Relaxed structures: P63/mmc La(0001) on I4/mmm Pa(110)

3 cells of La(0001) on 4 of Pa(110), with [01-10] along [001]; the film is strained by −1.7% and −2.1% in the plane and +2.6% along its normal. The learned potential PET-MAD placed the film on the substrate, for up to three pairs of terminations. DFT then relaxed up to 6 Å on each side of the interface, with the rest of the substrate held and the rest of the film rigid, and the same atoms of each slab alone.

The interface (La12Pa20), relaxed in r2SCAN+rVV10:
32
Lattice="6.3606 0 0 3.1803 5.531 0 0 0 35.84" pbc="T T F"
Pa 1.591 2.764 6.553
Pa 4.772 2.764 6.553
Pa 3.182 5.53 6.553
Pa 6.362 5.53 6.553
Pa 3.181 2.76 9.316
Pa 6.362 2.76 9.316
Pa 4.771 5.526 9.316
Pa 7.952 5.526 9.316
Pa 0 0 12.078
Pa 3.18 0 12.078
Pa 1.59 2.766 12.078
Pa 4.771 2.766 12.078
Pa 1.586 0.017 14.844
Pa 3.143 2.798 14.815
Pa 6.33 2.789 14.832
Pa 4.768 0.024 14.852
Pa 1.557 2.602 17.57
Pa 4.727 2.754 17.567
Pa 3.21 5.441 17.599
Pa 6.4 5.454 17.597
La 5.425 1.796 20.437
La 2.212 3.714 20.416
La 5.295 5.528 20.578
La 6.564 3.625 23.343
La 3.381 1.881 23.352
La 3.262 5.51 23.658
La 7.197 1.793 26.554
La 4.017 3.636 26.554
La 7.197 5.48 26.554
La 2.952 1.793 29.392
La 6.132 3.636 29.392
La 9.312 5.48 29.392

The strained slab of P63/mmc La(0001) alone (La12), relaxed in r2SCAN+rVV10:
12
Lattice="6.3606 0 0 3.1803 5.531 0 0 0 22.4" pbc="T T F"
La 5.34 1.804 6.908
La 2.175 3.54 6.877
La 5.444 5.453 6.869
La 3.277 5.422 9.623
La 3.26 1.73 9.726
La 6.435 3.591 9.687
La 1.196 1.648 12.751
La 4.376 3.492 12.751
La 7.556 5.336 12.751
La 3.311 1.648 15.589
La 6.492 3.492 15.589
La 3.311 5.336 15.589
